Relaxed point defects in BiK3Se3 (P213)

Each is one defect in a periodic cell, named by the atoms that it adds and removes. Nearby atoms may have rearranged, and its site needn't be the most stable one. Unless it was free, the lattice is the bulk crystal's, which may come from another functional.

One Se vacancy (Bi8K24Se23, charge +2), relaxed in r2SCAN+rVV10:
55
Lattice="9.686 9.686 0 9.686 0 -9.686 0 9.686 -9.686" pbc="T T T"
K 10.401 10.317 -18.789
Bi 16.458 17.258 -17.362
Se 15.706 14.531 -16.934
Bi 13.137 13.007 -16.541
K 10.403 8.888 -15.275
K 18.721 15.125 -15.206
Se 7.215 8.39 -14.879
Se 12.136 15.709 -14.368
K 13.941 9.065 -13.877
K 13.847 18.703 -13.892
K 15.307 15.27 -13.749
Se 14.826 12.111 -13.205
K 11.557 12.767 -12.633
Bi 7.543 11.62 -12.453
Bi 17.366 11.733 -12.445
Se 10.986 9.482 -12.164
Se 8.433 14.134 -12.211
Se 8.429 4.607 -12.147
Bi 11.717 6.915 -11.798
Bi 11.723 16.47 -11.767
K 7.948 7.946 -11.42
Se 4.561 7.24 -10.998
Se 14.272 7.272 -11.032
K 13.832 10.42 -10.402
K 5.44 13.894 -10.387
K 4.078 10.396 -10.334
K 15.168 13.879 -10.313
Se 7.208 10.961 -9.891
Se 17.01 11.017 -9.855
Se 12.112 13.239 -9.419
Se 12.066 3.718 -9.233
K 8.893 4.208 -9.069
K 10.312 10.335 -9.088
K 8.935 13.735 -9.016
Se 9.411 7.29 -8.398
Se 9.3 16.926 -8.409
K 12.694 6.8 -8.051
K 3.16 6.513 -7.96
Bi 6.876 7.574 -7.629
Se 13.162 9.929 -7.264
Se 6.229 4.991 -7.249
Se 3.435 10.344 -7.054
Bi 12.461 12.493 -6.867
K 6.324 1.724 -6.568
K 6.763 11.276 -6.52
Se 9.923 12.099 -6.152
K 10.406 8.951 -5.583
K 9.063 5.508 -5.506
Se 7.272 8.295 -5.085
Se 2.413 6.196 -4.674
K 5.553 5.52 -4.125
Se 4.993 2.374 -3.471
K 1.742 3.125 -3.151
Se 10.997 9.339 -2.419
K 7.933 7.926 -1.787

One Se vacancy (Bi8K24Se23, charge -2), relaxed in r2SCAN+rVV10:
55
Lattice="9.686 9.686 0 9.686 0 -9.686 0 9.686 -9.686" pbc="T T T"
K 10.412 10.28 -18.821
Bi 16.673 17.342 -17.393
Se 15.876 14.822 -16.98
Bi 12.404 12.386 -16.556
K 10.422 9.079 -15.269
K 18.765 15.193 -15.19
Se 7.291 8.435 -14.841
Se 12.113 15.749 -14.367
K 13.913 9.028 -13.921
K 13.879 18.694 -13.886
K 15.248 15.233 -13.829
Se 14.773 12.073 -13.141
K 11.383 12.745 -12.731
Bi 17.341 11.736 -12.453
Bi 7.409 11.992 -12.23
Se 8.353 4.631 -12.145
Se 11.046 9.429 -12.111
Se 8.651 14.573 -12.09
Bi 11.634 16.447 -11.801
Bi 11.777 6.865 -11.722
K 7.953 8.118 -11.514
Se 4.578 7.227 -11.047
Se 14.342 7.242 -10.999
K 4.118 10.394 -10.435
K 13.831 10.398 -10.373
K 5.391 13.839 -10.259
K 15.161 13.915 -10.291
Se 17.007 11.029 -9.853
Se 7.221 10.764 -9.627
Se 12.024 3.481 -9.481
Se 12.138 13.188 -9.422
K 8.95 4.172 -9.033
K 10.326 10.339 -9.046
K 8.958 13.777 -8.969
Se 9.531 7.261 -8.425
Se 9.576 16.954 -8.344
K 3.197 6.53 -7.97
K 12.828 6.466 -7.943
Bi 6.964 7.778 -7.773
Se 6.25 5.084 -7.274
Se 3.457 9.787 -7.287
Se 13.179 9.848 -7.262
Bi 12.523 12.427 -6.793
K 6.372 11.488 -6.57
K 6.44 1.725 -6.466
Se 9.939 12.109 -6.097
K 10.41 8.945 -5.617
K 9.049 5.489 -5.526
Se 7.268 8.434 -5.174
Se 2.436 6.176 -4.608
K 5.619 5.544 -4.119
Se 4.814 2.442 -3.7
K 1.692 3.115 -3.084
Se 10.939 9.357 -2.476
K 7.949 7.98 -1.738

One Se vacancy (Bi8K24Se23, charge +1, atomic moments summing to 0.6 μB), loosely relaxed in r2SCAN+rVV10:
55
Lattice="9.686 9.686 0 9.686 0 -9.686 0 9.686 -9.686" pbc="T T T"
K 10.376 10.323 -18.783
Bi 16.567 17.359 -17.353
Se 15.774 14.804 -16.957
Bi 12.962 12.583 -16.62
K 10.421 8.882 -15.252
K 18.717 15.161 -15.207
Se 7.266 8.458 -14.804
Se 12.103 15.806 -14.273
K 13.928 9.045 -13.883
K 13.861 18.708 -13.893
K 15.271 15.275 -13.792
Se 14.812 12.096 -13.219
K 11.568 12.817 -12.697
Bi 7.554 11.638 -12.453
Bi 17.358 11.744 -12.46
Se 8.397 4.623 -12.155
Se 8.432 14.16 -12.207
Se 11.009 9.488 -12.142
Bi 11.721 6.911 -11.762
Bi 11.713 16.561 -11.716
K 7.947 7.945 -11.431
Se 4.583 7.255 -10.985
Se 14.274 7.263 -11.017
K 4.078 10.391 -10.374
K 13.819 10.409 -10.399
K 5.435 13.884 -10.324
K 15.155 13.894 -10.322
Se 7.213 10.98 -9.887
Se 16.986 11.043 -9.879
Se 12.055 3.558 -9.361
Se 12.102 13.23 -9.428
K 8.926 4.206 -9.077
K 10.299 10.341 -9.083
K 8.928 13.812 -8.999
Se 9.438 7.289 -8.384
Se 9.442 16.967 -8.379
K 12.758 6.643 -7.975
K 3.134 6.548 -7.948
Bi 6.887 7.588 -7.632
Se 13.126 9.923 -7.264
Se 6.243 5 -7.249
Se 3.402 9.928 -7.194
Bi 12.434 12.491 -6.872
K 6.311 1.702 -6.582
K 6.684 11.352 -6.555
Se 9.887 12.114 -6.161
K 10.402 8.967 -5.569
K 9.09 5.499 -5.511
Se 7.272 8.32 -5.085
Se 2.413 6.16 -4.627
K 5.565 5.533 -4.114
Se 5.013 2.393 -3.491
K 1.74 3.116 -3.12
Se 10.996 9.432 -2.424
K 7.948 7.94 -1.743

One Se vacancy (Bi8K24Se23, charge -1, atomic moments summing to 0.6 μB), relaxed in r2SCAN+rVV10:
55
Lattice="9.686 9.686 0 9.686 0 -9.686 0 9.686 -9.686" pbc="T T T"
K 10.405 10.301 -18.805
Bi 16.671 17.367 -17.372
Se 15.868 14.853 -16.991
Bi 12.416 12.403 -16.561
K 10.441 9.05 -15.278
K 18.751 15.197 -15.193
Se 7.299 8.448 -14.811
Se 12.101 15.783 -14.333
K 13.916 9.036 -13.909
K 13.887 18.7 -13.885
K 15.247 15.228 -13.842
Se 14.783 12.074 -13.141
K 11.473 12.78 -12.745
Bi 17.342 11.733 -12.448
Bi 7.503 11.856 -12.334
Se 8.361 4.622 -12.147
Se 11.041 9.457 -12.112
Se 8.542 14.428 -12.124
Bi 11.667 16.504 -11.77
Bi 11.757 6.888 -11.723
K 7.96 8.021 -11.477
Se 4.571 7.226 -11.041
Se 14.32 7.239 -10.999
K 4.103 10.384 -10.405
K 13.834 10.387 -10.374
K 5.418 13.823 -10.282
K 15.164 13.902 -10.298
Se 17.002 11.026 -9.857
Se 7.231 10.86 -9.747
Se 12.036 3.482 -9.486
Se 12.123 13.197 -9.428
K 8.961 4.166 -9.038
K 10.316 10.337 -9.048
K 8.95 13.798 -8.967
Se 9.489 7.271 -8.403
Se 9.558 16.965 -8.365
K 3.162 6.552 -7.959
K 12.817 6.468 -7.944
Bi 6.928 7.713 -7.697
Se 6.231 5.082 -7.265
Se 3.469 9.802 -7.275
Se 13.169 9.892 -7.249
Bi 12.477 12.467 -6.835
K 6.371 11.492 -6.588
K 6.404 1.718 -6.515
Se 9.913 12.117 -6.13
K 10.412 8.957 -5.607
K 9.067 5.47 -5.532
Se 7.278 8.41 -5.13
Se 2.424 6.176 -4.6
K 5.597 5.556 -4.11
Se 4.921 2.428 -3.6
K 1.717 3.119 -3.096
Se 10.971 9.391 -2.465
K 7.958 7.951 -1.737

One Bi vacancy (Bi7K24Se24, charge -3), relaxed in r2SCAN+rVV10:
55
Lattice="9.686 9.686 0 9.686 0 -9.686 0 9.686 -9.686" pbc="T T T"
K 10.648 10.639 -18.424
Bi 16.596 17.346 -17.306
Se 15.896 14.785 -16.988
Se 9.41 12.056 -15.5
K 10.47 9.004 -15.192
K 18.755 15.179 -15.153
Se 7.258 8.301 -14.73
Se 12.073 15.902 -14.278
K 13.837 8.964 -13.857
K 13.908 18.749 -13.877
K 15.242 15.236 -13.82
Se 14.784 12.074 -13.161
K 11.491 12.708 -13.071
Bi 7.846 11.816 -12.757
Bi 17.348 11.748 -12.475
Se 8.323 4.631 -12.116
Se 11.066 9.383 -12.057
Se 8.459 14.39 -12.135
Bi 11.741 16.569 -11.708
Bi 11.801 6.612 -11.52
K 8.05 8.034 -11.335
Se 4.632 7.247 -11.07
Se 14.378 7.233 -10.929
K 13.8 10.359 -10.417
K 4.179 10.465 -10.372
K 5.511 13.83 -10.405
K 15.192 13.905 -10.303
Se 12.059 3.866 -9.972
Se 7.315 11.051 -10.002
Se 17.044 11.012 -9.909
Se 12.124 13.16 -9.498
K 10.286 10.28 -9.089
K 8.962 13.795 -9.014
K 9.006 4.167 -8.902
Se 9.475 17.047 -8.361
Se 9.384 7.305 -8.33
K 12.703 6.295 -7.89
K 2.997 6.455 -7.928
Bi 6.611 7.841 -7.557
Se 5.988 5.199 -7.266
Se 3.903 9.392 -7.317
Se 13.158 9.894 -7.253
Bi 12.473 12.476 -6.917
K 6.46 1.755 -6.681
K 6.324 11.487 -6.661
Se 9.896 12.118 -6.214
K 10.366 8.957 -5.582
K 8.967 5.513 -5.544
Se 7.245 8.453 -4.985
Se 2.408 6.007 -4.48
K 5.588 5.589 -4.093
Se 5.203 2.406 -3.683
K 1.768 3.002 -3.236
Se 11.03 9.46 -2.322
K 7.991 7.985 -1.702

One Bi vacancy (Bi7K24Se24, charge -2, atomic moments summing to 0.6 μB), relaxed in r2SCAN+rVV10:
55
Lattice="9.686 9.686 0 9.686 0 -9.686 0 9.686 -9.686" pbc="T T T"
K 10.593 10.601 -18.463
Bi 16.612 17.346 -17.311
Se 15.899 14.789 -16.995
Se 9.454 12.018 -15.466
K 10.453 8.953 -15.187
K 18.748 15.166 -15.155
Se 7.254 8.304 -14.735
Se 12.068 15.908 -14.276
K 13.85 8.991 -13.884
K 13.903 18.743 -13.889
K 15.235 15.225 -13.826
Se 14.783 12.066 -13.16
K 11.496 12.748 -13.011
Bi 7.8 11.837 -12.734
Bi 17.344 11.735 -12.461
Se 8.334 4.615 -12.111
Se 8.436 14.395 -12.126
Se 11.06 9.322 -12.039
Bi 11.729 16.586 -11.709
Bi 11.842 6.634 -11.588
K 8.005 8.005 -11.37
Se 4.621 7.239 -11.063
Se 14.394 7.242 -10.96
K 4.198 10.446 -10.437
K 13.818 10.36 -10.409
K 5.494 13.843 -10.384
K 15.178 13.895 -10.311
Se 7.327 11.052 -10.043
Se 12.001 3.954 -9.931
Se 17.039 11.009 -9.891
Se 12.118 13.151 -9.506
K 10.288 10.291 -9.081
K 8.971 13.815 -9.012
K 8.937 4.161 -8.886
Se 9.495 17.047 -8.355
Se 9.313 7.322 -8.33
K 3.015 6.456 -7.965
K 12.751 6.389 -7.872
Bi 6.627 7.788 -7.519
Se 3.978 9.431 -7.373
Se 13.15 9.881 -7.259
Se 6.001 5.159 -7.25
Bi 12.469 12.463 -6.928
K 6.465 1.717 -6.656
K 6.404 11.504 -6.627
Se 9.896 12.115 -6.218
K 10.367 8.969 -5.557
K 8.993 5.489 -5.526
Se 7.252 8.43 -4.976
Se 2.43 6.02 -4.531
K 5.599 5.588 -4.087
Se 5.164 2.419 -3.664
K 1.742 3.023 -3.235
Se 11.034 9.483 -2.319
K 8.003 7.992 -1.69

One interstitial Se atom (Bi8K24Se25, charge -2), relaxed in r2SCAN+rVV10:
57
Lattice="9.686 9.686 0 9.686 0 -9.686 0 9.686 -9.686" pbc="T T T"
K 10.313 10.329 -18.745
Se 15.684 14.367 -16.858
Bi 17.085 16.869 -16.829
Bi 12.569 12.572 -16.625
Se 9.959 12.139 -15.904
K 10.434 8.992 -15.34
K 18.891 14.982 -15.094
Se 7.323 8.693 -14.362
Se 12.083 15.873 -14.28
K 13.872 9.092 -13.91
K 13.865 18.749 -13.91
K 15.234 15.346 -13.792
Se 14.668 12.186 -13.247
K 11.359 12.854 -12.851
Bi 17.296 11.943 -12.695
Bi 7.563 11.655 -12.623
Se 10.982 9.546 -12.19
Se 8.341 14.276 -12.158
Se 8.382 4.78 -12.128
Bi 11.5 6.907 -11.943
Bi 11.65 16.604 -11.667
K 7.932 7.969 -11.328
Se 13.98 7.201 -11.146
Se 4.547 7.281 -10.968
K 4.101 10.441 -10.445
K 13.781 10.442 -10.444
K 15.147 13.917 -10.357
K 5.503 13.939 -10.337
Se 17.032 11.171 -10.207
Se 7.252 10.966 -10.027
Se 12.126 3.549 -9.511
Se 12.075 13.234 -9.486
K 10.31 10.34 -9.105
K 9.003 4.147 -8.994
K 8.905 13.779 -9.015
Se 15.667 8.52 -8.723
Se 9.869 16.863 -8.579
Se 9.484 7.287 -8.354
K 3.234 6.573 -7.959
K 13.03 6.665 -7.969
Bi 6.919 7.602 -7.636
Se 6.199 5.041 -7.286
Se 3.568 9.983 -7.286
Se 13.066 10.114 -7.224
Bi 12.344 12.611 -6.872
K 6.545 1.51 -6.758
K 6.584 11.292 -6.628
Se 9.8 12.045 -6.17
K 10.397 8.933 -5.557
K 9.061 5.46 -5.482
Se 7.245 8.334 -5.075
Se 2.431 6.179 -4.782
K 5.557 5.564 -4.136
Se 4.993 2.447 -3.582
K 1.756 3.098 -3.082
Se 10.99 9.489 -2.432
K 7.922 7.97 -1.569

One interstitial Se atom (Bi8K24Se25, charge -1, atomic moments summing to 0.6 μB), loosely relaxed in r2SCAN+rVV10:
57
Lattice="9.686 9.686 0 9.686 0 -9.686 0 9.686 -9.686" pbc="T T T"
K 10.366 10.357 -18.74
Bi 16.844 17.089 -17.091
Se 15.927 14.521 -16.744
Bi 12.569 12.495 -16.558
Se 9.98 12.157 -15.862
K 10.412 9.013 -15.356
K 18.759 15.088 -15.139
Se 7.341 8.53 -14.49
Se 12.113 15.888 -14.256
K 13.846 9.074 -13.911
K 13.907 18.753 -13.913
K 15.277 15.329 -13.727
Se 14.779 12.139 -13.206
K 11.419 12.891 -12.814
Bi 7.638 11.719 -12.513
Bi 17.363 11.837 -12.509
Se 10.938 9.647 -12.21
Se 8.434 4.714 -12.093
Bi 11.148 6.976 -12.066
Se 8.374 14.31 -12.128
Bi 11.686 16.634 -11.684
Se 13.747 6.905 -11.443
K 7.8 8.031 -11.317
Se 4.559 7.3 -10.953
K 13.812 10.458 -10.456
K 4.143 10.476 -10.426
K 15.177 13.928 -10.34
K 5.574 14.026 -10.217
Se 17.033 11.153 -9.97
Se 7.273 11.037 -9.931
Se 15.17 7.799 -9.498
Se 12.13 13.234 -9.461
Se 12.189 3.54 -9.42
K 10.35 10.364 -9.083
K 9.032 4.162 -8.957
K 8.988 13.808 -8.968
Se 9.695 16.926 -8.47
Se 9.475 7.321 -8.375
K 3.162 6.574 -7.974
K 12.773 6.517 -7.875
Bi 6.914 7.643 -7.623
Se 6.202 5.078 -7.312
Se 3.581 9.934 -7.278
Se 13.187 10.037 -7.261
Bi 12.471 12.558 -6.865
K 6.589 1.631 -6.634
K 6.636 11.35 -6.552
Se 9.925 12.099 -6.137
K 10.431 8.978 -5.561
K 9.077 5.493 -5.475
Se 7.264 8.344 -5.061
Se 2.342 6.205 -4.803
K 5.575 5.495 -4.219
Se 5.074 2.417 -3.55
K 1.842 3.184 -3.084
Se 11.042 9.523 -2.427
K 8.054 8.023 -1.683

One interstitial K atom (Bi8K25Se24, charge +1), relaxed in r2SCAN+rVV10:
57
Lattice="9.686 9.686 0 9.686 0 -9.686 0 9.686 -9.686" pbc="T T T"
K 10.31 10.342 -18.735
Bi 16.672 17.469 -17.314
Se 15.664 14.982 -16.996
Bi 12.818 12.138 -16.69
Se 10.224 12.197 -15.859
K 10.459 8.991 -15.279
K 18.676 15.22 -15.182
Se 7.317 8.483 -14.76
K 13.917 9.108 -14.016
Se 12.021 15.968 -14.025
K 13.903 18.779 -13.886
K 15.232 15.344 -13.797
Se 14.794 12.156 -13.332
K 11.446 12.871 -12.779
Bi 7.647 11.765 -12.456
Bi 17.342 11.781 -12.53
Se 8.387 4.646 -12.149
Se 11.042 9.46 -12.12
Se 8.385 14.307 -12.057
Bi 11.786 6.903 -11.859
Bi 11.74 16.729 -11.499
K 8.002 7.991 -11.439
Se 14.399 7.358 -11.324
Se 4.67 7.309 -10.962
K 4.18 10.432 -10.527
K 13.817 10.55 -10.53
K 15.162 13.922 -10.382
K 5.505 13.985 -10.39
Se 16.947 11.023 -9.982
Se 7.271 11.023 -9.904
Se 12.231 3.39 -9.495
Se 12.074 13.288 -9.492
K 8.948 4.083 -9.073
K 10.333 10.409 -9.062
K 8.905 13.846 -8.939
K 13.271 7.377 -8.472
Se 9.545 7.304 -8.413
Se 9.484 16.965 -8.378
K 3.148 6.494 -7.981
Bi 6.948 7.663 -7.711
Se 3.604 9.617 -7.445
Se 6.231 5.098 -7.339
Se 13.255 10.169 -7.226
K 11.58 5.342 -7.115
Bi 12.452 12.692 -6.903
K 6.609 1.816 -6.577
K 6.71 11.451 -6.609
Se 9.922 12.189 -6.166
K 10.441 9.059 -5.532
K 8.879 5.518 -5.328
Se 7.287 8.419 -5.167
Se 2.388 6.174 -4.719
K 5.538 5.576 -4.23
Se 5.117 2.458 -3.567
K 1.765 3.143 -3.125
Se 11.024 9.566 -2.379
K 7.998 7.995 -1.788

One interstitial Bi atom (Bi9K24Se24, charge +3), relaxed in r2SCAN+rVV10:
57
Lattice="9.686 9.686 0 9.686 0 -9.686 0 9.686 -9.686" pbc="T T T"
Bi 11.552 11.391 -18.153
Bi 16.093 17.068 -17.134
Se 15.783 14.326 -16.621
Se 10.011 12.088 -16.096
Bi 13.385 13.293 -15.727
K 10.463 8.988 -15.211
K 18.853 15.184 -15.242
Se 7.264 8.416 -14.85
Se 12.262 15.796 -14.375
K 13.871 18.766 -13.828
K 14 9.137 -13.745
K 15.438 15.515 -13.57
Se 14.459 12.409 -13.366
Bi 17.25 12.004 -13.119
K 11.264 12.679 -12.687
Bi 7.632 11.664 -12.598
Se 8.463 4.64 -12.223
Se 8.432 14.191 -12.223
Se 10.995 9.43 -12.105
Bi 11.722 6.858 -11.828
Bi 11.867 16.356 -11.67
K 8.061 7.947 -11.423
Se 14.236 7.208 -10.956
Se 4.673 7.206 -10.887
Se 16.64 10.939 -10.831
K 4.32 10.314 -10.498
K 13.615 10.35 -10.371
K 15.211 13.83 -10.346
K 5.712 13.92 -10.27
Se 7.386 10.903 -10.055
Se 12.334 3.983 -9.408
Se 12.19 13.222 -9.413
K 8.955 4.208 -9.099
K 18.694 9.727 -9.08
K 9.074 13.507 -9.087
K 10.412 10.271 -9.001
Se 8.738 16.514 -8.513
Se 9.413 7.287 -8.381
K 12.565 6.868 -8.009
K 3.229 6.478 -7.926
Bi 6.856 7.54 -7.691
Se 6.214 4.974 -7.287
Se 13.314 9.958 -7.203
Se 3.951 10.551 -7.046
K 7.069 11.167 -6.883
Bi 12.605 12.526 -6.843
K 6.54 1.809 -6.436
Se 10.067 12.1 -6.074
K 9.117 5.443 -5.57
K 10.428 8.955 -5.427
Se 7.24 8.346 -5.166
Se 2.502 6.273 -4.721
K 5.576 5.532 -4.149
Se 5.053 2.421 -3.475
K 1.84 3.167 -3.059
Se 11.002 9.186 -2.133
K 7.823 7.727 -2.025

One interstitial Bi atom (Bi9K24Se24, charge +2, atomic moments summing to 0.7 μB), relaxed in r2SCAN+rVV10:
57
Lattice="9.686 9.686 0 9.686 0 -9.686 0 9.686 -9.686" pbc="T T T"
Bi 11.491 11.247 -18.114
Bi 16.634 17.284 -17.167
Se 15.751 14.593 -16.744
Se 9.806 11.936 -16.182
Bi 13.538 13.127 -15.865
K 10.481 8.911 -15.23
K 18.84 15.139 -15.128
Se 7.318 8.45 -14.673
Se 12.182 15.795 -14.25
K 13.871 18.748 -13.827
K 13.995 9.119 -13.679
K 15.378 15.518 -13.616
Se 14.522 12.372 -13.447
Bi 17.266 11.945 -13.092
K 11.303 12.722 -12.786
Bi 7.651 11.688 -12.594
Se 8.411 4.598 -12.157
Se 8.428 14.232 -12.213
Se 10.976 9.406 -12.105
Bi 11.723 6.836 -11.777
Bi 11.768 16.509 -11.642
K 8.047 7.94 -11.392
Se 14.25 7.192 -10.952
Se 4.613 7.256 -10.875
Se 16.419 10.88 -10.88
K 4.302 10.372 -10.506
K 15.132 13.845 -10.386
K 13.488 10.279 -10.294
K 5.637 13.89 -10.31
Se 7.373 10.956 -10.04
Se 12.296 3.859 -9.374
K 18.648 9.788 -9.351
Se 12.119 13.19 -9.439
K 8.954 4.203 -9.069
K 10.348 10.291 -8.999
K 9.002 13.701 -9.033
Se 9.496 7.259 -8.372
Se 9.467 16.722 -8.244
K 3.167 6.501 -7.911
K 12.803 6.776 -7.906
Bi 6.919 7.532 -7.72
Se 6.204 4.984 -7.323
Se 13.22 9.955 -7.156
Se 3.882 10.357 -7.017
K 6.967 11.269 -6.872
Bi 12.531 12.529 -6.864
K 6.473 1.722 -6.501
Se 9.998 12.094 -6.091
K 9.152 5.37 -5.604
K 10.423 8.932 -5.467
Se 7.229 8.36 -5.19
Se 2.503 6.193 -4.648
K 5.592 5.528 -4.182
Se 5.079 2.417 -3.51
K 1.827 3.125 -3.055
Se 10.989 9.39 -2.24
K 7.833 7.724 -2.059

Se in place of one K atom (Bi8K23Se25, charge +1), loosely relaxed in r2SCAN+rVV10:
56
Lattice="9.686 9.686 0 9.686 0 -9.686 0 9.686 -9.686" pbc="T T T"
Se 9.067 10.149 -18.14
Bi 16.421 17.385 -17.224
Se 15.887 14.804 -16.962
Bi 12.436 12.472 -16.664
Se 9.825 12.041 -16.009
K 10.481 8.972 -15.241
K 18.772 15.201 -15.18
Se 7.295 8.334 -14.719
Se 12.126 15.783 -14.311
K 13.964 9.04 -13.873
K 15.267 15.193 -13.782
K 13.891 18.734 -13.842
Se 15.065 11.973 -13.046
K 11.456 12.785 -12.831
Bi 17.685 11.772 -12.661
Bi 7.631 11.714 -12.436
Se 8.538 4.624 -12.133
Se 11.031 9.481 -12.105
Se 8.448 14.261 -12.125
Bi 11.742 6.903 -11.766
Bi 11.693 16.57 -11.763
K 7.95 7.99 -11.418
Se 4.575 7.265 -11.029
Se 14.3 7.27 -11.01
K 13.748 10.383 -10.365
K 3.882 10.39 -10.328
K 5.518 13.905 -10.339
K 15.227 13.924 -10.345
Se 17.059 10.882 -10.035
Se 7.212 11.001 -9.896
Se 12.179 3.607 -9.481
Se 12.126 13.248 -9.402
K 9.052 4.071 -9.029
K 10.292 10.326 -9.035
K 8.96 13.811 -8.972
Se 9.316 17.331 -8.617
Se 9.482 7.229 -8.452
K 12.761 6.565 -7.962
K 3.192 6.653 -7.994
Bi 6.931 7.586 -7.714
Se 6.18 5.036 -7.297
Se 13.235 9.942 -7.23
Se 3.563 9.955 -7.18
Bi 12.503 12.511 -6.85
K 6.568 11.389 -6.614
K 6.525 1.747 -6.463
Se 9.922 12.124 -6.131
K 10.45 8.922 -5.608
K 9.058 5.454 -5.536
Se 7.293 8.361 -5.18
Se 2.453 6.192 -4.654
K 5.595 5.55 -4.149
Se 5.093 2.414 -3.499
K 1.902 3.131 -3.092
Se 10.933 9.418 -2.445
K 7.919 7.911 -1.966

Se in place of one K atom (Bi8K23Se25, charge +3), relaxed in r2SCAN+rVV10:
56
Lattice="9.686 9.686 0 9.686 0 -9.686 0 9.686 -9.686" pbc="T T T"
Se 9.989 9.911 -19.084
Bi 16.295 17.618 -17.271
Se 15.95 15.015 -17.076
Bi 12.359 12.328 -16.697
Se 9.835 12.087 -15.922
K 10.372 9.024 -15.224
K 18.722 15.233 -15.133
Se 7.224 8.417 -14.766
K 13.859 9.038 -13.974
Se 11.985 15.976 -14.039
K 15.211 15.224 -13.838
K 13.909 18.741 -13.815
Se 15.003 11.998 -13.113
K 11.375 12.707 -12.887
Bi 17.598 11.783 -12.716
Bi 7.626 11.733 -12.454
Se 8.426 4.601 -12.115
Se 11.032 9.495 -12.098
Se 8.414 14.277 -12.107
Bi 11.72 6.935 -11.758
K 8.017 8.005 -11.37
Bi 11.809 16.283 -11.431
Se 14.267 7.265 -10.989
Se 4.621 7.236 -10.949
K 4.147 10.422 -10.388
K 13.804 10.377 -10.406
K 5.464 13.897 -10.359
K 15.259 13.909 -10.323
Se 17.416 10.767 -9.964
Se 7.278 11.016 -9.899
Se 12.08 3.423 -9.528
Se 12.163 13.262 -9.463
K 10.344 10.332 -9.044
K 8.997 13.778 -9.001
K 9.03 4.112 -8.945
Se 9.393 17.406 -8.59
Se 9.487 7.268 -8.366
K 12.688 6.48 -8.017
K 3.248 6.54 -7.834
Bi 6.927 7.619 -7.674
Se 3.268 9.77 -7.419
Se 6.19 5.062 -7.271
Se 13.273 9.918 -7.233
Bi 12.533 12.509 -6.878
K 6.469 11.382 -6.696
K 6.588 1.856 -6.443
Se 9.963 12.152 -6.109
K 10.374 8.984 -5.601
K 9.019 5.472 -5.484
Se 7.246 8.433 -5.132
Se 2.397 6.204 -4.638
K 5.548 5.571 -4.137
Se 5.06 2.421 -3.502
K 1.853 3.271 -3.101
K 7.752 7.764 -1.946
Se 10.796 9.379 -1.913

Se in place of one K atom (Bi8K23Se25, charge -1), relaxed in r2SCAN+rVV10:
56
Lattice="9.686 9.686 0 9.686 0 -9.686 0 9.686 -9.686" pbc="T T T"
K 10.363 10.361 -18.641
Bi 16.595 17.37 -17.275
Se 15.903 14.765 -16.952
Bi 12.635 12.554 -16.553
Se 10.069 12.159 -15.766
K 10.528 8.977 -15.288
Se 13.9 15.345 -15.16
K 18.488 15.16 -14.978
Se 7.414 8.556 -14.816
K 13.92 9.052 -13.898
Se 11.757 15.869 -13.912
K 14.009 18.404 -13.9
Se 14.933 12.034 -13.182
K 11.533 12.796 -12.77
Bi 7.647 11.698 -12.482
Bi 17.439 11.685 -12.365
Se 11.019 9.426 -12.097
Se 8.36 14.258 -12.111
Se 8.588 4.519 -11.945
Bi 11.721 6.856 -11.763
K 7.914 7.87 -11.487
Bi 11.707 16.724 -11.341
Se 14.306 7.249 -11.094
Se 4.599 7.399 -10.826
K 15.197 14.037 -10.599
K 13.858 10.423 -10.397
K 4.111 10.51 -10.403
K 5.513 13.895 -10.339
Se 7.282 10.986 -9.918
Se 16.972 10.964 -9.809
Se 12.171 13.224 -9.46
Se 12.153 3.592 -9.429
K 10.335 10.327 -9.048
K 9.018 13.8 -8.959
K 8.99 4.085 -8.847
Se 9.423 7.282 -8.381
Se 9.433 16.951 -8.391
K 12.715 6.703 -8.203
K 3.114 6.577 -7.856
Bi 6.861 7.652 -7.657
Se 6.113 5.081 -7.34
Se 3.622 9.903 -7.266
Se 13.201 9.94 -7.22
Bi 12.507 12.506 -6.888
K 6.569 1.784 -6.577
K 6.612 11.425 -6.504
Se 9.944 12.157 -6.161
K 8.95 5.451 -5.5
K 10.424 9.002 -5.511
Se 7.268 8.331 -5.091
Se 2.354 6.122 -4.631
K 5.531 5.509 -4.157
Se 5.087 2.325 -3.557
K 1.804 3.083 -3.107
Se 10.982 9.537 -2.333
K 7.952 7.945 -1.739

Se in place of one K atom (Bi8K23Se25, charge -3), relaxed in r2SCAN+rVV10:
56
Lattice="9.686 9.686 0 9.686 0 -9.686 0 9.686 -9.686" pbc="T T T"
K 10.253 10.404 -18.722
Bi 16.616 17.387 -17.453
Se 15.88 14.79 -16.942
Bi 12.483 12.506 -16.554
Se 9.904 12.226 -15.873
K 10.358 9.037 -15.239
K 18.663 15.215 -15.123
Se 7.218 8.474 -14.936
Se 12.082 15.905 -14.254
K 13.841 9.001 -13.848
K 13.905 18.698 -13.822
K 15.39 15.293 -13.663
Se 14.651 12.056 -13.224
K 11.45 12.897 -12.836
Bi 17.13 11.098 -12.502
Se 18.176 13.555 -12.43
Bi 7.639 11.544 -12.337
Se 11.006 9.687 -12.143
Se 8.367 14.145 -12.146
Bi 11.338 7.074 -11.654
Bi 11.449 16.654 -11.723
Se 7.702 6.987 -11.162
Se 4.297 7.196 -10.99
Se 14.006 7.22 -10.946
K 15.363 13.919 -10.473
K 4.115 10.365 -10.377
K 13.749 10.401 -10.393
K 5.47 13.939 -10.335
Se 16.844 10.761 -9.722
Se 7.206 11.138 -9.731
Se 12.193 13.251 -9.525
Se 12.156 3.501 -9.441
K 9.015 4.309 -9.249
K 10.303 10.33 -9.074
K 9.009 13.844 -8.959
Bi 7.27 7.612 -8.658
Se 9.537 16.971 -8.384
Se 9.894 7.302 -8.156
K 12.926 6.548 -7.861
K 3.21 6.597 -7.897
Se 6.287 5.257 -7.472
Se 3.445 9.934 -7.231
Se 13.219 9.965 -7.207
Bi 12.539 12.539 -6.967
K 6.578 1.894 -6.588
K 6.556 11.28 -6.495
Se 10.007 12.203 -6.248
K 8.957 5.659 -5.504
K 10.353 9.063 -5.474
Se 7.262 8.524 -4.758
Se 2.265 6.242 -4.525
K 5.517 5.647 -4.236
Se 5.118 2.392 -3.487
K 1.857 3.109 -3.184
Se 10.968 9.6 -2.378
K 7.852 7.747 -1.664
